Relaxed structures from a DFT study of the reaction Ta-O + NH3 → Ta-NH2 + H-O of one molecule with one Ta-O bond in amorphous Ta2O5

They can include metastable forms, forms that only their symmetry keeps from distorting, and reference structures, such as a clean host or a free molecule. Many lattices were held, and may come from another functional. Learned potentials proposed many of the starting structures, and made any amorphous part.

A cell of the film with the gas or its products, at a minimum along the reaction's path (3 H, 1 N, 75 O and 30 Ta atoms), relaxed in r2SCAN+rVV10:
109
Lattice="10.9757 0.3254 0.1783 0.3258 10.6961 0.3065 0.1779 0.3026 11.4036" pbc="T T T"
Ta 8.633 6.486 0.316
O 10.52 2.518 0.4
O 1.151 4.493 0.367
O 7.187 2.267 0.558
Ta 4.256 6.079 0.746
O 10.37 6.94 1.138
O 6.553 10.279 1.281
O 3.454 4.578 1.446
O 2.32 7.046 1.393
O 7.579 7.739 1.395
Ta 0.339 0.765 1.482
O 9.299 0.856 1.635
O 4.74 1.674 1.659
O 1.684 2.037 1.775
O 8.013 5.22 1.779
Ta 5.996 8.628 1.886
Ta 1.809 3.868 2.153
O 4.002 9.121 2.192
O 5.286 6.562 2.353
O 1.111 9.731 2.458
O 11.026 4.803 2.842
Ta 2.396 8.413 2.832
O 6.851 1.138 3.427
O 3.328 2.986 3.379
O 6.133 3.701 3.419
Ta 8.725 1.062 3.526
Ta 5.162 2.063 3.455
O 8.757 3.04 3.533
Ta 7.852 4.646 3.497
O 10.83 1.349 3.62
O 0.708 7.4 3.558
O 2.086 5.016 3.799
O 6.12 8.704 3.805
O 3.329 7.106 3.898
O 9.233 5.96 4.33
Ta 11.191 6.08 4.286
O 9.095 9.856 4.27
Ta 4.975 6.536 4.484
O 4.676 0.289 4.585
O 6.87 5.962 4.689
O 1.132 2.854 4.785
N 2.504 9.237 4.828
H 2.871 10.187 4.844
Ta 2.845 3.721 5.138
O 4.488 2.522 5.322
H 1.571 9.299 5.287
O 9.15 1.141 5.429
Ta 0.215 1.243 5.422
O 4.183 5.121 5.385
H 3.092 8.684 5.457
Ta 6.025 9.405 5.641
O 2.092 0.781 5.941
O 0.685 5.362 5.926
O 5.029 7.755 5.91
O 7.689 8.338 5.969
O 8.467 4.416 6.151
Ta 8.322 6.457 6.175
O 9.999 7.68 6.223
Ta 9.371 9.723 6.154
O 11.208 10.239 6.197
O 7.341 10.653 6.432
Ta 3.895 1.012 6.468
O 10.591 2.617 6.991
O 2.925 3.149 7.015
O 4.815 9.924 7.122
O 6.852 6.314 7.396
O 2.258 6.6 7.499
O 8.183 2.172 7.614
O 5.398 1.697 7.656
Ta 9.253 3.798 7.804
O 9.321 5.979 7.841
Ta 11.214 6.622 7.789
Ta 7.039 0.8 8.008
O 9.09 10.187 8.142
O 11.083 8.421 8.33
O 3.178 1.063 8.374
O 4.677 4.716 8.438
O 11.098 4.628 8.465
Ta 3.412 6.145 8.844
Ta 3.444 2.991 8.912
O 7.6 4.221 8.929
O 4.978 7.303 8.938
O 0.668 10.712 8.863
O 6.645 9.724 9.043
Ta 6.463 5.63 9.12
O 2.448 4.532 9.469
O 3.216 9.351 9.46
O 9.741 2.963 9.649
Ta 10.28 9.592 9.624
O 0.654 6.172 9.689
O 1.732 2.336 9.753
Ta 5.077 9.164 9.834
O 7.182 1.299 9.917
Ta 2.16 10.924 9.856
Ta 0.35 3.985 10.222
O 4.676 2.694 10.32
O 7.515 6.626 10.307
O 9.33 8.272 10.495
O 3.085 6.765 10.63
O 0.893 8.759 10.67
O 4.976 10.802 10.836
O 5.396 5.447 10.91
O 9.74 10.966 10.907
O 9.739 5.206 10.98
Ta 8.964 1.987 11.127
O 1.448 0.351 11.369
Ta 5.764 1.503 11.385
Ta 1.14 7.053 11.355
O 5.295 8.227 11.532

A cell of the film with the gas or its products, at a minimum along the reaction's path (3 H, 1 N, 75 O and 30 Ta atoms), relaxed in r2SCAN+rVV10:
109
Lattice="10.9757 0.3254 0.1783 0.3258 10.6961 0.3065 0.1779 0.3026 11.4036" pbc="T T T"
O 1.134 4.662 0.308
O 10.528 2.58 0.398
O 1.477 10.58 0.397
O 7.212 2.227 0.593
Ta 4.522 6.039 0.664
O 10.45 7.077 0.967
O 2.166 7.423 1.284
O 7.642 7.708 1.44
O 6.697 10.312 1.358
O 3.403 4.826 1.47
Ta 0.428 0.866 1.554
O 9.376 0.866 1.604
O 8.037 5.194 1.553
O 4.683 1.664 1.69
O 1.651 2.256 1.692
Ta 6.079 8.661 1.91
O 4.143 9.14 2.038
Ta 1.798 4.087 2.17
O 5.258 6.637 2.433
O 11.021 5.035 2.83
Ta 2.49 8.576 2.768
O 1.711 10.251 2.966
O 6.063 3.818 3.304
Ta 7.796 4.753 3.312
Ta 8.634 1.173 3.434
O 8.68 3.157 3.427
O 3.288 3.254 3.373
O 6.772 1.31 3.463
Ta 5.049 2.217 3.462
O 0.799 7.647 3.496
O 10.702 1.537 3.586
O 2.063 5.276 3.794
O 6.132 8.73 3.843
O 9.168 6.019 4.156
O 3.397 7.774 4.197
O 8.969 9.969 4.188
Ta 11.151 6.348 4.278
Ta 5.02 6.686 4.485
O 4.65 0.332 4.608
O 6.861 6.014 4.65
O 1.254 2.788 4.733
Ta 2.711 3.921 5.234
O 4.21 5.216 5.212
Ta 0.209 1.235 5.346
O 4.309 2.575 5.304
O 9.066 1.219 5.36
Ta 6.011 9.461 5.68
O 0.748 5.171 5.78
O 1.999 0.608 5.875
O 10.199 7.457 5.87
H 2.427 7.697 5.856
O 5.25 7.717 6.03
O 7.825 8.413 6.021
O 8.53 4.449 6.1
Ta 8.417 6.442 6.074
Ta 9.246 9.902 6.084
O 11.108 10.275 6.06
H 1.169 8.751 6.201
Ta 3.755 0.996 6.395
O 7.275 10.755 6.415
N 1.742 7.968 6.567
O 10.597 2.619 6.924
O 2.848 3.046 7.049
O 4.744 9.917 7.092
O 2.524 5.783 7.284
H 2.286 8.377 7.335
Ta 0.478 6.3 7.421
O 6.986 6.314 7.384
O 8.106 2.295 7.568
O 5.248 1.734 7.69
O 9.519 5.978 7.69
Ta 9.343 3.868 7.768
Ta 6.977 0.937 8.005
O 9.042 10.395 8.085
O 10.662 8.298 8.221
O 3.092 0.885 8.374
O 11.223 4.642 8.5
O 4.723 4.58 8.58
O 0.693 10.642 8.722
Ta 3.458 2.776 8.925
O 7.738 4.299 8.905
Ta 3.368 5.943 8.913
O 6.623 9.754 8.939
O 4.946 7.182 8.96
Ta 6.498 5.629 9.061
O 1.332 6.503 9.305
Ta 10.204 9.62 9.482
O 9.785 2.989 9.631
O 2.501 4.306 9.642
O 3.245 9.258 9.552
O 1.728 2.132 9.813
Ta 5.14 9.115 9.813
O 7.176 1.339 9.904
Ta 2.062 10.755 9.907
Ta 0.435 3.888 10.224
O 7.549 6.662 10.234
O 4.649 2.558 10.378
O 9.199 8.46 10.512
O 0.858 8.827 10.476
O 9.983 5.447 10.756
O 3.256 6.673 10.774
O 9.791 11.034 10.826
O 5.101 10.691 10.888
O 5.655 5.239 11.022
Ta 8.995 1.996 11.107
Ta 1.257 7.128 11.236
Ta 5.794 1.468 11.46
O 5.489 8.156 11.498
Ta 8.873 6.877 11.612

A cell of the film after the reaction (3 H, 1 N, 75 O and 30 Ta atoms), relaxed in r2SCAN+rVV10:
109
Lattice="10.9757 0.3254 0.1783 0.3258 10.6961 0.3065 0.1779 0.3026 11.4036" pbc="T T T"
O 10.527 2.444 0.327
O 1.09 4.449 0.424
Ta 8.576 6.407 0.449
O 7.188 2.287 0.518
Ta 4.144 6.102 0.757
O 10.315 6.887 1.234
O 6.572 10.268 1.311
Ta 0.32 0.698 1.354
O 3.386 4.539 1.352
O 7.43 7.642 1.441
O 2.281 7.042 1.483
O 9.244 0.853 1.582
O 4.763 1.649 1.677
O 1.681 1.96 1.769
Ta 5.891 8.661 1.876
O 8.06 5.167 1.959
O 3.923 9.129 2.131
O 0.865 9.551 2.099
Ta 1.81 3.792 2.188
O 5.068 6.59 2.433
O 11.051 4.757 2.944
Ta 2.285 8.58 2.922
O 3.437 3.083 3.338
O 6.879 1.085 3.415
H 2.525 0.278 3.476
Ta 8.752 0.96 3.481
O 10.826 1.272 3.473
Ta 5.191 2.047 3.476
O 6.194 3.643 3.516
O 8.773 2.92 3.661
Ta 7.901 4.561 3.686
O 0.744 7.467 3.681
O 2.136 5.068 3.769
O 6.008 8.683 3.828
Ta 0.257 5.776 4.149
O 9.088 9.743 4.232
O 3.285 7.594 4.253
N 2.286 10.266 4.269
O 9.281 5.961 4.377
Ta 4.925 6.683 4.499
O 4.718 0.326 4.633
O 1.367 2.641 4.616
O 6.832 5.992 4.712
H 2.899 9.953 5.022
Ta 2.884 3.784 5.139
Ta 0.446 1.033 5.211
O 4.458 2.546 5.324
O 9.385 0.887 5.391
O 4.176 5.207 5.351
Ta 6.031 9.401 5.664
O 0.789 5.275 5.921
O 5.193 7.727 6.044
O 7.721 8.311 5.957
O 8.387 4.356 6.054
Ta 9.324 9.595 6.13
Ta 8.307 6.409 6.187
O 10.018 7.62 6.243
O 2.083 0.704 6.274
O 11.325 10.019 6.293
O 7.424 10.608 6.395
Ta 3.931 1.04 6.509
O 10.671 2.643 6.672
H 0.927 9.139 6.663
O 2.942 3.187 7.022
O 4.843 9.94 7.135
O 6.928 6.343 7.49
O 5.542 1.659 7.558
O 8.335 2.031 7.559
Ta 9.375 3.639 7.641
O 2.273 6.562 7.57
O 9.393 5.808 7.738
Ta 11.256 6.519 7.839
Ta 7.111 0.722 8.006
O 9.108 10.041 8.129
O 4.695 4.718 8.415
O 11.089 8.32 8.383
O 3.358 1.122 8.46
O 11.187 4.562 8.454
O 7.596 4.128 8.834
Ta 3.46 3.063 8.928
Ta 3.47 6.169 8.902
O 5.003 7.335 8.945
O 0.639 10.623 8.866
O 6.66 9.703 9.036
Ta 6.507 5.527 9.144
Ta 1.844 0.306 9.448
O 3.218 9.402 9.434
O 9.751 2.95 9.566
O 2.5 4.577 9.57
O 1.711 2.375 9.653
Ta 10.257 9.487 9.694
O 0.575 6.095 9.759
Ta 5.069 9.168 9.825
O 7.204 1.294 9.895
Ta 0.309 3.991 10.233
O 4.711 2.72 10.325
O 7.53 6.463 10.403
O 3.019 6.844 10.645
O 9.262 8.22 10.587
O 0.82 8.666 10.731
O 5.042 10.8 10.848
O 5.277 5.506 10.859
O 9.735 10.951 10.878
Ta 8.936 1.983 11.05
O 9.689 5.114 11.062
O 1.568 0.377 11.266
Ta 5.766 1.513 11.389
Ta 1.102 6.997 11.465
O 5.261 8.226 11.524

A cell of the film with the gas or its products, at a minimum along the reaction's path (3 H, 1 N, 75 O and 30 Ta atoms), relaxed in r2SCAN+rVV10:
109
Lattice="11.6248 -0.4066 0.183 -0.3969 11.5827 -0.0749 0.1841 -0.0758 10.8159" pbc="T T T"
O 0.377 11.226 0.096
O 3.802 11.361 0.29
O 11.049 5.061 0.447
O 7.18 4.074 0.535
Ta 4.846 7.658 0.492
O 4.287 3.99 0.724
O 5.658 6.045 0.971
Ta 10.477 7.516 1.086
O 9.963 9.262 1.101
Ta 10.767 -0.367 1.231
O 1.595 3.919 1.158
O 3.019 7.306 1.173
O 11.232 1.551 1.334
O 3.178 1.889 1.404
O 9.361 3.575 1.382
Ta 11.372 3.386 1.665
O 2.335 9.847 1.915
O 9.064 6.358 1.974
O 5.253 8.596 2.053
Ta 3.521 0.038 2.206
O 5.909 2.519 2.267
Ta 7.617 3.252 2.295
O 0.084 7.934 2.339
O 7.416 10.903 2.352
Ta 4.117 3.163 2.631
Ta 1.962 8.115 2.559
O 4.651 10.922 2.954
O 10.045 11.135 3.015
O 1.632 6.124 3.24
O 8.498 1.912 3.305
O 7.619 8.368 3.312
Ta 6.186 9.787 3.253
O 2.071 0.368 3.446
O 7.602 4.665 3.409
H 4.151 6.859 3.384
O 11.442 3.598 3.467
O 4.659 4.703 3.613
O 4.218 1.547 3.733
Ta 8.024 6.602 3.717
O 2.46 3.22 3.812
Ta 8.834 0.185 3.911
N 3.611 7.541 3.925
O 1.559 8.993 4.311
Ta 1.373 4.783 4.41
H 4.237 8.25 4.36
H 3.069 7.092 4.669
O 6.426 6.428 4.766
O 7.043 10.896 4.829
Ta 2.662 1.397 5.002
O 9.376 6.589 4.959
O 5.512 9.1 4.993
O 9.78 0.635 5.432
Ta 4.835 5.519 5.409
O 0.954 2.131 5.541
O 2.87 5.247 5.512
O 0.022 5.427 5.58
O 2.128 11.326 5.892
Ta 1.189 9.639 5.975
O 11.163 10.428 6.106
O 8.539 9.262 6.212
O 3.938 2.062 6.375
O 11.272 7.935 6.412
O 5.433 4.245 6.506
Ta 6.629 9.574 6.506
Ta 10.303 6.059 6.625
Ta 11.164 0.863 6.738
O 4.575 6.909 6.731
O 7.084 2.245 6.81
O 2.507 8.673 6.931
O 8.951 4.756 6.951
O 10.157 2.354 7.306
Ta 10.021 9.269 7.397
O 7.059 11.08 7.51
Ta 5.335 2.544 7.603
O 4.904 9.678 7.65
O 6.813 8.018 7.738
O 9.395 7.357 7.806
Ta 8.475 3.092 7.869
O 10.033 -0.353 7.96
O 0.762 1.06 8.02
Ta 3.86 7.966 8.068
O 0.199 9.963 8.227
O 11.398 5.675 8.269
O 5.247 0.96 8.641
O 2.795 10.715 8.725
O 6.697 3.646 8.797
O 2.424 6.954 8.842
O 4.323 3.557 9.122
O 8.88 9.35 9.124
Ta 1.148 11.395 9.11
Ta 8.492 -0.234 9.244
O 8.375 1.599 9.159
Ta 7.9 7.631 9.233
O 9.467 3.943 9.412
Ta 4.666 10.83 9.431
Ta 0.901 6.104 9.506
O 4.901 6.323 9.483
O 1.744 4.376 9.552
O 7.515 5.758 9.716
O 2.401 1.544 9.809
O 4.291 8.798 9.873
O 6.478 10.798 10.037
Ta 5.743 4.764 10.166
O 9.531 6.842 10.35
Ta 2.896 3.141 10.493
O 0.491 7.731 10.497
O 6.805 8.202 10.601
Ta 9.059 4.965 10.833
O 9.607 -0.087 10.866

A cell of the film with the gas or its products, at a minimum along the reaction's path (3 H, 1 N, 75 O and 30 Ta atoms), relaxed in r2SCAN+rVV10:
109
Lattice="11.6248 -0.4066 0.183 -0.3969 11.5827 -0.0749 0.1841 -0.0758 10.8159" pbc="T T T"
O 0.396 11.255 0.065
O 3.804 11.352 0.288
O 7.186 4.092 0.519
O 11.057 5.095 0.459
Ta 4.849 7.68 0.488
O 4.296 3.999 0.711
O 5.682 6.065 0.957
O 1.595 3.926 1.138
Ta 10.554 7.477 1.139
Ta 10.798 -0.367 1.242
O 3.058 7.251 1.224
O 10.088 9.239 1.197
O 11.244 1.558 1.344
O 3.179 1.87 1.377
O 9.37 3.584 1.363
Ta 11.379 3.396 1.667
O 2.362 9.782 1.949
O 9.091 6.347 2.003
O 5.266 8.598 2.059
Ta 3.524 0.007 2.193
O 5.92 2.492 2.231
Ta 7.622 3.246 2.265
O 0.207 7.753 2.362
O 7.414 10.863 2.381
Ta 4.13 3.134 2.588
Ta 2.06 8.068 2.644
O 4.643 10.891 2.962
O 10.048 11.148 3.022
O 8.499 1.894 3.259
O 7.598 8.343 3.333
Ta 6.17 9.77 3.304
O 2.067 0.348 3.426
O 7.601 4.644 3.396
O 1.701 5.849 3.387
H 4.49 7.415 3.392
O 11.424 3.595 3.469
O 4.611 4.653 3.605
O 4.239 1.496 3.711
O 2.467 3.12 3.736
H 2.628 6.097 3.692
Ta 8.015 6.581 3.722
Ta 8.827 0.183 3.903
N 3.663 7.317 3.986
O 1.612 8.969 4.357
Ta 1.275 4.439 4.672
H 3.755 8.044 4.702
O 6.41 6.385 4.757
O 7.04 10.928 4.857
Ta 2.69 1.412 4.954
O 9.37 6.598 4.967
O 5.536 9.091 5.044
Ta 4.72 5.622 5.32
O 9.816 0.694 5.395
O 0.975 2.351 5.521
O 2.774 5.028 5.607
O -0.082 5.312 5.658
O 2.078 11.366 5.877
Ta 1.186 9.659 5.996
O 11.151 10.464 6.086
O 8.545 9.295 6.216
O 3.95 2.044 6.332
O 11.26 7.963 6.395
O 5.298 4.314 6.471
Ta 6.635 9.599 6.534
Ta 10.28 6.099 6.639
Ta 11.168 0.912 6.721
O 4.529 6.936 6.741
O 7.08 2.322 6.792
O 8.919 4.815 6.986
O 2.51 8.741 6.98
O 10.159 2.39 7.298
Ta 10.025 9.318 7.392
Ta 5.322 2.643 7.548
O 7.078 11.123 7.53
O 4.921 9.724 7.679
O 9.411 7.404 7.835
O 6.825 8.046 7.762
O 0.831 1.096 7.933
Ta 8.472 3.138 7.879
O 10.063 -0.283 7.96
Ta 3.861 7.993 8.096
O 0.223 10 8.19
O 11.402 5.73 8.273
O 5.241 1.037 8.637
O 2.809 10.757 8.727
O 6.7 3.701 8.779
O 2.432 6.967 8.847
O 4.319 3.611 9.106
O 8.893 9.407 9.118
Ta 1.166 11.437 9.08
O 8.4 1.648 9.174
Ta 8.501 -0.19 9.254
Ta 7.922 7.675 9.263
O 9.483 3.993 9.412
Ta 4.689 10.908 9.402
O 1.736 4.391 9.533
Ta 0.905 6.124 9.506
O 4.907 6.362 9.485
O 7.53 5.8 9.72
O 2.394 1.581 9.781
O 4.296 8.829 9.892
O 6.49 10.868 10.056
Ta 5.749 4.799 10.16
O 9.542 6.89 10.401
Ta 2.899 3.169 10.475
O 0.517 7.754 10.498
O 6.816 8.245 10.617
Ta 9.065 5.002 10.841
O 9.625 -0.108 10.888

A cell of the film after the reaction (3 H, 1 N, 75 O and 30 Ta atoms), relaxed in r2SCAN+rVV10:
109
Lattice="11.6248 -0.4066 0.183 -0.3969 11.5827 -0.0749 0.1841 -0.0758 10.8159" pbc="T T T"
O 0.415 11.225 0.081
O 3.756 11.359 0.276
O 7.171 4.114 0.543
O 11.035 5.097 0.47
Ta 4.841 7.708 0.502
O 4.289 4.033 0.757
O 5.692 6.1 0.973
O 1.581 4.014 1.183
Ta 10.594 7.431 1.177
O 10.11 9.2 1.229
Ta 10.411 11.158 1.168
O 11.278 1.526 1.287
O 9.356 3.566 1.347
O 3.067 7.214 1.252
O 3.18 1.895 1.393
Ta 11.336 3.341 1.656
O 9.1 6.319 2.02
O 5.255 8.624 2.07
O 2.466 9.725 2.054
Ta 3.54 -0.024 2.197
O 5.934 2.451 2.221
Ta 7.619 3.235 2.268
H 1.777 5.3 2.343
O 0.251 7.732 2.383
O 7.491 10.828 2.377
Ta 4.16 3.118 2.613
Ta 2.128 7.983 2.738
O 4.722 10.952 2.917
O 10.106 11.163 3.028
O 8.518 1.876 3.229
O 1.704 5.751 3.218
O 7.579 8.318 3.315
Ta 6.203 9.784 3.299
O 2.079 0.361 3.416
O 7.605 4.617 3.422
H 4.483 7.353 3.391
O 11.394 3.486 3.458
O 4.631 4.64 3.63
O 4.247 1.492 3.742
O 2.478 3.133 3.732
Ta 7.989 6.562 3.733
Ta 8.868 0.182 3.901
N 3.697 7.338 4.053
O 1.596 8.927 4.405
Ta 1.27 4.44 4.651
H 3.899 8.138 4.666
O 6.388 6.377 4.767
O 7.076 10.943 4.851
Ta 2.682 1.423 4.955
O 9.329 6.632 4.986
O 5.549 9.133 5.046
Ta 4.658 5.669 5.305
O 9.853 0.737 5.38
O 0.977 2.407 5.528
O -0.076 5.428 5.541
O 2.716 5.092 5.599
O 2.079 11.369 5.862
Ta 1.181 9.671 6.02
O 11.152 10.486 6.106
O 8.55 9.317 6.225
O 3.929 2.052 6.344
O 11.246 7.989 6.411
O 5.195 4.357 6.514
Ta 10.274 6.128 6.638
Ta 6.641 9.608 6.551
Ta 11.163 0.945 6.744
O 7.052 2.373 6.797
O 4.538 6.975 6.757
O 8.923 4.828 6.983
O 2.486 8.756 7.033
O 10.147 2.414 7.318
Ta 10.024 9.346 7.408
Ta 5.294 2.69 7.548
O 7.073 11.136 7.544
O 4.926 9.723 7.709
O 6.845 8.057 7.764
O 0.856 1.117 7.926
Ta 8.452 3.168 7.894
O 9.421 7.424 7.856
O 10.059 -0.246 7.969
Ta 3.84 7.989 8.124
O 11.398 5.688 8.24
O 0.21 10.023 8.214
O 5.226 1.065 8.643
O 2.805 10.802 8.7
O 6.68 3.731 8.795
O 2.42 6.915 8.84
O 8.883 9.435 9.124
Ta 1.167 11.46 9.091
O 8.39 1.67 9.182
O 4.299 3.614 9.16
Ta 8.492 -0.168 9.274
Ta 7.927 7.693 9.279
O 9.46 4.022 9.421
Ta 4.681 10.936 9.39
Ta 0.883 6.093 9.496
O 4.892 6.378 9.505
O 1.694 4.357 9.563
O 7.516 5.824 9.738
O 2.363 1.596 9.83
O 4.256 8.842 9.912
O 6.474 10.913 10.076
Ta 5.735 4.821 10.188
O 9.533 6.908 10.427
Ta 2.893 3.177 10.524
O 0.519 7.722 10.496
O 6.797 8.277 10.609
O 9.635 -0.123 10.893
Ta 9.046 5.028 10.859

A cell of the film after the gas was taken out (75 O and 30 Ta atoms), relaxed in r2SCAN+rVV10:
105
Lattice="11.6248 -0.4066 0.183 -0.3969 11.5827 -0.0749 0.1841 -0.0758 10.8159" pbc="T T T"
O 0.409 11.329 0.16
O 3.816 11.385 0.296
O 11.049 5.056 0.417
O 7.191 4.052 0.522
Ta 4.836 7.636 0.525
O 4.298 3.99 0.704
O 5.661 6.026 0.964
O 2.948 7.279 1.042
Ta 10.465 7.534 1.042
O 1.605 3.958 1.134
O 10.018 9.285 1.06
Ta 10.776 -0.306 1.259
O 3.151 1.921 1.387
O 9.373 3.582 1.387
O 11.224 1.588 1.501
Ta 11.393 3.454 1.685
O 2.241 9.875 1.834
O 9.079 6.383 1.965
Ta 3.464 0.049 2.18
O 5.028 8.479 2.188
O 5.894 2.568 2.29
Ta 7.624 3.247 2.293
O 0.094 7.883 2.333
Ta 1.934 8.109 2.432
O 7.248 10.83 2.412
Ta 4.096 3.198 2.62
O 4.516 10.864 3.009
O 9.918 11.045 2.997
O 8.459 1.857 3.282
O -0.093 4.303 3.252
O 2.044 6.309 3.347
O 7.527 8.336 3.288
Ta 6.018 9.694 3.344
O 2.011 0.387 3.412
O 7.641 4.664 3.402
O 4.631 4.731 3.626
O 4.174 1.561 3.692
Ta 8.038 6.606 3.717
O 2.434 3.275 3.82
Ta 8.719 0.113 3.897
O 1.927 8.841 4.269
Ta 1.518 4.935 4.426
O 6.477 6.4 4.802
O 6.93 10.867 4.873
Ta 2.645 1.389 4.981
O 9.404 6.633 4.953
O 5.475 8.987 5.066
O 9.757 0.514 5.399
Ta 4.85 5.548 5.407
O 0.925 2.058 5.502
O 0.112 5.547 5.541
O 2.912 5.189 5.653
Ta 1.307 9.563 5.85
O 2.182 11.282 5.814
O 11.247 10.364 6.123
O 8.528 9.251 6.246
O 3.924 2.069 6.353
O 11.356 7.94 6.407
O 5.455 4.262 6.488
Ta 6.63 9.558 6.522
Ta 10.319 6.062 6.616
Ta 11.134 0.811 6.696
O 4.562 6.939 6.722
O 7.077 2.24 6.79
O 8.997 4.736 6.915
O 2.487 8.726 7.008
O 10.137 2.321 7.243
Ta 10.078 9.257 7.402
O 7.048 11.074 7.529
Ta 5.325 2.554 7.576
O 4.888 9.695 7.665
Ta 8.478 3.073 7.843
O 9.415 7.36 7.796
O 6.782 8.007 7.793
O 10.024 -0.373 7.931
O 0.755 1.018 7.979
Ta 3.894 7.967 8.097
O 11.405 5.664 8.26
O 0.055 9.962 8.426
O 5.237 0.972 8.625
O 6.705 3.653 8.772
O 2.432 6.96 8.822
O 2.766 10.717 8.769
O 8.392 1.594 9.134
O 4.328 3.564 9.1
O 8.862 9.353 9.138
Ta 1.11 11.395 9.132
Ta 8.494 -0.247 9.239
Ta 7.895 7.657 9.265
O 9.467 3.936 9.389
Ta 4.661 10.846 9.424
O 1.75 4.385 9.529
Ta 0.919 6.106 9.489
O 4.9 6.326 9.478
O 7.525 5.764 9.726
O 2.37 1.572 9.781
O 4.331 8.804 9.895
O 6.477 10.818 10.043
Ta 5.753 4.763 10.148
O 9.548 6.839 10.332
Ta 2.901 3.147 10.473
O 0.517 7.726 10.508
O 6.808 8.187 10.673
Ta 9.069 4.948 10.818
O 9.639 -0.053 10.861

A cell of the film with the gas or its products, at a minimum along the reaction's path (3 H, 1 N, 75 O and 30 Ta atoms), relaxed in r2SCAN+rVV10:
109
Lattice="11.6248 -0.4066 0.183 -0.3969 11.5827 -0.0749 0.1841 -0.0758 10.8159" pbc="T T T"
O 0.358 11.246 0.133
O 3.815 11.387 0.291
O 11.082 4.936 0.445
O 0.532 7.662 0.372
Ta 4.934 7.624 0.472
O 7.252 4.045 0.615
O 4.294 4.056 0.896
O 9.776 9.293 1
O 1.56 3.86 1.149
O 5.77 6.053 1.083
Ta 10.742 -0.383 1.243
O 3.113 7.34 1.189
Ta 10.29 7.578 1.287
O 3.254 1.903 1.419
O 11.213 1.499 1.505
O 9.392 3.564 1.458
Ta 11.368 3.337 1.738
O 2.16 9.896 1.699
O 8.98 6.365 2.048
O 5.347 8.641 1.999
Ta 1.635 8.146 2.109
Ta 3.467 0.031 2.193
O 5.976 2.481 2.314
Ta 7.661 3.249 2.389
O 7.347 10.901 2.411
Ta 4.215 3.197 2.738
O 11.345 7.815 2.82
O 4.505 10.815 3.022
O 9.999 10.988 3.021
O 1.615 6.271 3.118
O 8.553 1.877 3.346
H 4.846 7.333 3.348
Ta 6.124 9.781 3.319
O 2.022 0.389 3.399
O 11.455 3.675 3.522
O 7.639 4.658 3.519
H 3.341 6.725 3.533
O 7.558 8.315 3.451
O 4.211 1.513 3.734
O 2.485 3.311 3.788
Ta 8.849 0.134 3.944
O 4.841 4.527 3.905
Ta 8.02 6.573 3.917
N 4.128 7.13 4.037
O 1.81 8.843 4.001
Ta 1.421 4.907 4.338
H 3.843 8.018 4.448
O 7.065 10.893 4.891
Ta 2.694 1.389 5.011
O 6.561 6.359 5.108
O 9.459 6.568 5.056
O 5.53 9.094 5.069
O 9.889 0.601 5.41
O 0.994 2.108 5.536
O 2.841 5.324 5.499
O 0.115 5.444 5.604
Ta 4.785 5.669 5.563
Ta 1.219 9.597 5.574
O 2.216 11.256 5.743
O 11.263 10.386 6.094
O 8.604 9.258 6.25
O 3.951 2.047 6.38
O 11.379 7.947 6.367
Ta 6.689 9.545 6.534
Ta 10.425 6.037 6.713
Ta 11.204 0.879 6.761
O 7.065 2.34 6.775
O 5.177 4.356 6.801
O 2.381 8.758 6.751
O 4.437 7.026 6.947
O 9.059 4.763 7.025
O 10.207 2.356 7.325
Ta 10.136 9.271 7.399
O 7.102 11.072 7.531
Ta 5.344 2.592 7.614
O 4.943 9.751 7.643
O 6.893 7.989 7.761
O 0.918 0.926 7.938
Ta 8.485 3.093 7.894
O 9.535 7.373 7.851
O 10.108 -0.344 7.951
Ta 3.657 8.268 8.062
O 11.532 5.686 8.385
O 0.056 9.931 8.497
O 5.216 0.943 8.629
O 6.764 3.651 8.837
O 2.796 10.442 8.797
O 8.403 1.571 9.097
O 2.324 7.28 9.052
O 8.899 9.362 9.113
Ta 1.187 11.308 9.139
Ta 8.543 -0.267 9.235
Ta 7.988 7.612 9.232
O 4.433 3.428 9.324
O 9.497 3.88 9.452
Ta 4.743 10.859 9.465
O 1.971 4.544 9.627
O 4.939 6.208 9.64
Ta 0.987 6.118 9.682
O 7.618 5.75 9.799
O 2.367 1.53 9.854
O 4.43 8.806 9.868
O 6.529 10.818 10.081
Ta 5.819 4.719 10.299
O 9.738 6.792 10.38
Ta 2.967 3.072 10.608
O 6.908 8.175 10.605
O 9.622 0.001 10.866
Ta 9.145 4.925 10.866
